Relaxed point defects in Ta3W (Fm-3m)

Each is one defect in a periodic cell, named by the atoms that it adds and removes. Nearby atoms may have rearranged, and its site needn't be the most stable one. Unless it was free, the lattice is the bulk crystal's, which may come from another functional.

Ge in place of one Ta atom (GeTa47W16), relaxed in r2SCAN:
64
Lattice="-6.5263 6.5263 -6.5263 6.5263 6.5263 -6.5263 6.5263 -6.5263 -6.5263" pbc="T T T"
Ta 4.896 4.896 -14.692
Ta 3.264 3.264 -13.053
W 6.526 3.263 -13.053
W 3.263 6.526 -13.053
Ta 1.63 1.63 -11.422
Ta 4.887 1.63 -11.422
Ta 8.165 1.63 -11.422
Ta 1.63 4.887 -11.422
Ta 4.896 4.896 -11.414
Ta 1.63 8.165 -11.422
W 0 0 -9.796
Ta 3.264 0 -9.788
W 6.526 0 -9.789
Ta 9.788 0 -9.788
Ta 0 3.264 -9.788
W 3.263 3.263 -9.789
Ta 6.526 3.262 -9.791
W 0 6.526 -9.789
Ta 3.262 6.526 -9.791
Ta 0 9.788 -9.788
Ta 1.63 -1.63 -8.165
Ta 4.896 -1.639 -8.156
Ta 8.156 -1.639 -8.156
Ta -1.63 1.63 -8.165
Ta 1.63 1.63 -8.165
Ta 4.896 1.639 -8.156
Ta 8.156 1.639 -8.156
Ta -1.639 4.896 -8.156
Ta 1.639 4.896 -8.156
Ta 4.896 4.896 -8.156
Ta -1.639 8.156 -8.156
Ta 1.639 8.156 -8.156
Ta 3.262 -3.262 -6.526
W 6.526 -3.27 -6.526
Ta 0 0 -6.526
W 3.263 0 -6.526
Ta 6.526 0 -6.526
Ta -3.262 3.262 -6.526
W 0 3.263 -6.526
Ta 3.262 3.262 -6.526
W 6.526 3.27 -6.526
W -3.27 6.526 -6.526
Ta 0 6.526 -6.526
W 3.27 6.526 -6.526
Ta 4.896 -4.896 -4.896
Ta 1.63 -1.63 -4.887
Ta 4.896 -1.639 -4.896
Ta -1.63 1.63 -4.887
Ta 1.63 1.63 -4.887
Ta 4.896 1.639 -4.896
Ta -4.896 4.896 -4.896
Ta -1.639 4.896 -4.896
Ta 1.639 4.896 -4.896
Ta 4.896 4.896 -4.896
W 3.263 -3.263 -3.263
W 0 0 -3.256
Ta 3.264 0 -3.264
W -3.263 3.263 -3.263
Ta 0 3.264 -3.264
W 3.263 3.263 -3.263
Ta 1.63 -1.63 -1.63
Ta -1.63 1.63 -1.63
Ta 1.63 1.63 -1.63
Ge 0 0 0

Ge in place of one W atom (GeTa48W15), relaxed in r2SCAN:
64
Lattice="-6.5263 6.5263 -6.5263 6.5263 6.5263 -6.5263 6.5263 -6.5263 -6.5263" pbc="T T T"
W 3.267 3.265 -16.314
Ta 6.53 3.265 -16.314
Ta 3.267 6.528 -16.314
W 6.525 6.523 -16.314
Ta 1.639 1.637 -14.679
Ta 4.895 1.637 -14.679
Ta 1.639 4.893 -14.679
Ta 4.895 4.894 -14.679
Ta 0.004 0.002 -13.051
Ta 6.53 0.002 -13.051
W 6.536 3.266 -13.057
Ta 0.004 6.528 -13.051
W 3.267 6.534 -13.057
W 9.794 0.008 -13.046
Ta 3.267 3.265 -13.035
W 0.009 9.792 -13.046
Ta 1.639 -1.626 -11.416
Ta 4.895 -1.626 -11.416
Ta -1.624 1.637 -11.416
Ta 1.619 1.618 -11.435
Ta 4.915 1.617 -11.437
Ta 8.158 1.637 -11.416
Ta -1.624 4.893 -11.416
Ta 1.619 4.913 -11.436
Ta 4.916 4.914 -11.436
Ta 1.639 8.156 -11.416
W 3.267 -3.261 -9.788
Ta 6.53 -3.261 -9.788
Ta 3.267 0.018 -9.788
W 6.536 -0.003 -9.788
W -3.259 3.265 -9.788
Ta 0.02 3.265 -9.788
Ge 3.268 3.266 -9.788
Ta 6.516 3.265 -9.788
Ta -3.26 6.529 -9.788
W -0.001 6.534 -9.788
Ta 3.267 6.513 -9.788
Ta 1.639 -1.626 -8.16
Ta 4.895 -1.626 -8.16
Ta -1.624 1.637 -8.16
Ta 8.158 1.637 -8.16
Ta -1.624 4.893 -8.16
Ta 1.639 8.156 -8.16
Ta 1.619 1.617 -8.14
Ta 4.916 1.617 -8.139
Ta 1.619 4.914 -8.14
Ta 4.916 4.914 -8.14
Ta 3.267 -3.261 -6.525
W 6.525 -3.261 -6.53
Ta 0.004 0.002 -6.525
W 3.267 -0.003 -6.519
Ta -3.26 3.265 -6.525
W -0.001 3.265 -6.52
Ta 3.267 3.265 -6.54
W -3.259 6.523 -6.53
Ta 1.632 -1.633 -4.89
Ta -1.631 1.63 -4.89
Ta 1.639 1.637 -4.897
Ta 4.895 1.637 -4.897
Ta 1.639 4.893 -4.897
Ta 4.895 4.894 -4.897
W 0.009 0.008 -3.262
Ta 1.632 -1.633 -1.633
Ta -1.631 1.63 -1.633

One Ta vacancy (Ta47W16), relaxed in r2SCAN:
63
Lattice="-6.5263 6.5263 -6.5263 6.5263 6.5263 -6.5263 6.5263 -6.5263 -6.5263" pbc="T T T"
Ta 4.907 4.907 -17.927
W 3.254 3.254 -16.288
Ta 6.5 3.265 -16.29
Ta 3.265 6.5 -16.29
Ta 8.137 4.907 -14.696
Ta 4.907 8.137 -14.696
Ta 4.845 4.845 -14.634
Ta 6.5 6.5 -13.054
W 3.258 0.005 -13.047
W 9.817 0.009 -13.044
W 0.005 3.258 -13.047
W 6.499 3.254 -13.044
W 3.254 6.499 -13.044
W 0.009 9.817 -13.044
Ta 0.206 0.206 -12.847
Ta 3.058 3.058 -12.847
Ta 4.95 1.632 -11.421
Ta 8.158 1.632 -11.421
Ta 11.365 1.632 -11.421
Ta 4.883 4.883 -11.401
Ta 1.632 4.95 -11.421
Ta 1.632 8.158 -11.421
Ta 1.632 11.365 -11.421
Ta 3.058 0.206 -9.995
Ta 0.206 3.058 -9.995
W 3.254 -3.236 -9.798
Ta 6.5 -3.237 -9.788
W 0.005 0.005 -9.795
W 6.499 0.009 -9.798
W -3.236 3.254 -9.798
W 3.258 3.258 -9.795
Ta 6.525 3.289 -9.764
Ta -3.237 6.5 -9.788
W 0.009 6.499 -9.798
Ta 3.289 6.525 -9.764
Ta 4.845 -1.581 -8.208
Ta 8.158 1.632 -8.158
Ta 4.883 1.652 -8.17
Ta -1.581 4.845 -8.208
Ta 1.652 4.883 -8.17
Ta 1.632 8.158 -8.158
Ta 4.907 -4.874 -8.146
Ta 8.137 -1.643 -8.146
Ta 1.632 1.632 -8.102
Ta -4.874 4.907 -8.146
Ta 4.945 4.945 -8.108
Ta -1.643 8.137 -8.146
Ta 3.265 -3.237 -6.552
W 3.254 0.009 -6.554
Ta 6.5 -0.001 -6.552
Ta -3.237 3.265 -6.552
W 0.009 3.254 -6.554
Ta -0.001 6.5 -6.552
Ta 3.289 3.289 -6.528
Ta 1.632 -1.632 -4.895
Ta 4.907 -1.643 -4.915
Ta -1.632 1.632 -4.895
Ta 1.632 1.632 -4.895
Ta 4.895 1.632 -4.895
Ta -1.643 4.907 -4.915
Ta 1.632 4.895 -4.895
W 0.009 0.009 -3.236
Ta 1.632 1.632 -1.687

One W vacancy (Ta48W15), relaxed in r2SCAN:
63
Lattice="-6.5263 6.5263 -6.5263 6.5263 6.5263 -6.5263 6.5263 -6.5263 -6.5263" pbc="T T T"
Ta 4.901 4.901 -14.678
Ta 3.263 3.263 -13.103
W 3.263 0.006 -13.046
W 0.006 3.263 -13.046
W 6.52 3.263 -13.046
W 3.263 6.52 -13.046
Ta 8.152 1.626 -11.427
Ta 1.676 1.676 -11.377
Ta 4.85 1.676 -11.377
Ta 1.676 4.85 -11.377
Ta 4.85 4.85 -11.377
Ta 1.626 8.152 -11.427
Ta 3.263 -0.051 -9.789
W 0.006 0.006 -9.789
W 6.52 0.006 -9.789
Ta 9.789 0 -9.789
Ta -0.051 3.263 -9.789
Ta 6.577 3.263 -9.789
W 0.006 6.52 -9.789
W 6.52 6.52 -9.789
Ta 3.263 6.577 -9.789
Ta 0 9.789 -9.789
Ta 1.626 -1.626 -8.152
Ta 4.901 -1.626 -8.152
Ta 8.152 -1.626 -8.152
Ta -1.626 1.626 -8.152
Ta 8.152 1.626 -8.152
Ta 1.676 1.676 -8.202
Ta 4.85 1.676 -8.202
Ta -1.626 4.901 -8.152
Ta 1.676 4.85 -8.202
Ta 4.85 4.85 -8.202
Ta -1.626 8.152 -8.152
Ta 1.626 8.152 -8.152
Ta 3.263 -3.263 -6.526
Ta 0 0 -6.526
W 3.263 0.006 -6.533
Ta 6.526 0 -6.526
Ta -3.263 3.263 -6.526
W 0.006 3.263 -6.533
Ta 3.263 3.263 -6.475
W 6.52 3.263 -6.533
Ta 0 6.526 -6.526
W 3.263 6.52 -6.533
Ta 4.901 -4.901 -4.901
Ta 1.626 -1.626 -4.901
Ta 4.901 -1.626 -4.901
Ta -1.626 1.626 -4.901
Ta 1.626 1.626 -4.901
Ta 4.901 1.626 -4.901
Ta -4.901 4.901 -4.901
Ta -1.626 4.901 -4.901
Ta 1.626 4.901 -4.901
Ta 4.901 4.901 -4.901
W 3.263 -3.263 -3.263
Ta 3.263 0 -3.263
W -3.263 3.263 -3.263
Ta 0 3.263 -3.263
W 3.263 3.263 -3.263
Ta 1.626 -1.626 -1.626
Ta -1.626 1.626 -1.626
Ta 1.626 1.626 -1.626
Ta 0 0 0
